Relaxed crystal structures

WSe2 (P63/mmc), relaxed in r2SCAN+D4:
{"group": "P6_3/mmc", "cell": {"a": 3.302, "c": 27.64}, "sites": [["W", "4f", "1/3", "2/3", 0.1196], ["Se", "4f", "1/3", "2/3", 0.5594], ["Se", "4f", "1/3", "2/3", 0.6798]]}

WSe2 (R3m), relaxed in r2SCAN+D4:
{"group": "R3m", "cell": {"a": 3.303, "c": 41.497}, "sites": [["W", "3a", 0, 0, 0], ["W", "3a", 0, 0, 0.1737], ["Se", "3a", 0, 0, 0.2933], ["Se", "3a", 0, 0, 0.3734], ["Se", "3a", 0, 0, 0.467], ["Se", "3a", 0, 0, 0.5471]]}
